Relaxed point defects in Sc2Ti2N3 (C2/m)

Each is one defect in a periodic cell, named by the atoms that it adds and removes. Nearby atoms may have rearranged, and its site needn't be the most stable one. Unless it was free, the lattice is the bulk crystal's, which may come from another functional.

One interstitial N atom (N31Sc20Ti20), relaxed in r2SCAN with the lattice free:
71
Lattice="-3.8957 -7.8068 -5.1543 3.8957 -7.8068 5.1542 -10.4553 0 -0.0748" pbc="T T T"
N -3.918 -7.801 -5.146
Sc -10.6 -7.801 -4.57
N -12.084 -9.357 -3.924
N -12.084 -6.246 -3.924
N -6.9 -7.801 -3.831
Ti -2.9 -7.801 -3.361
Ti -8.255 -9.264 -3.312
Ti -8.255 -6.339 -3.312
N -9.79 -7.801 -2.637
Ti -11.325 -9.264 -1.963
Ti -11.325 -6.339 -1.963
Ti -11.469 -12.468 -1.885
Ti -6.252 -10.904 -1.87
Ti -6.252 -4.698 -1.87
Ti -11.469 -3.135 -1.885
Ti -6.225 -7.801 -1.838
N -7.512 -12.478 -1.392
N -2.258 -10.923 -1.353
N -7.496 -9.357 -1.35
N -2.225 -7.801 -1.368
N -7.496 -6.246 -1.35
N -2.258 -4.68 -1.353
N -7.512 -3.125 -1.392
Sc -9.043 -14.044 -0.818
Sc -9.014 -10.94 -0.754
Sc -3.76 -9.366 -0.769
Sc -3.76 -6.236 -0.769
Sc -9.014 -4.663 -0.754
Sc -9.043 -1.559 -0.818
Sc -3.796 -12.495 -0.726
Sc -8.98 -7.801 -0.704
Sc -3.796 -3.108 -0.726
N -5.252 -14.047 -0.069
N -5.221 -10.923 -0.056
N -10.432 -9.363 -0.051
N -5.207 -7.801 -0.053
N -10.432 -6.24 -0.051
N -5.221 -4.679 -0.056
N -5.252 -1.556 -0.069
N -0.008 -12.486 0.011
N -0.008 -3.117 0.011
Sc -6.67 -12.47 0.634
Sc -6.67 -3.133 0.634
Sc -1.469 -14.043 0.724
Sc -1.433 -10.915 0.68
Sc -6.642 -9.366 0.698
Sc -1.419 -7.801 0.698
Sc -6.642 -6.237 0.698
Sc -1.433 -4.688 0.68
Sc -1.469 -1.56 0.724
N -2.971 -12.487 1.308
N -8.172 -10.932 1.272
N -2.942 -9.365 1.277
N -8.151 -7.801 1.32
N -2.942 -6.238 1.277
N -8.172 -4.671 1.272
N -2.971 -3.116 1.308
Ti -4.205 -7.801 1.742
Ti 1.023 -12.505 1.824
Ti -4.215 -10.942 1.765
Ti 1.014 -9.367 1.836
Ti 1.014 -6.236 1.836
Ti -4.215 -4.661 1.765
Ti 1.023 -3.098 1.824
Ti -2.348 -9.367 3.273
Ti -7.584 -7.801 3.293
Ti -2.348 -6.236 3.273
N -3.638 -7.801 3.715
N 1.609 -9.365 3.832
N 1.609 -6.238 3.832
Sc 0.085 -7.801 4.411
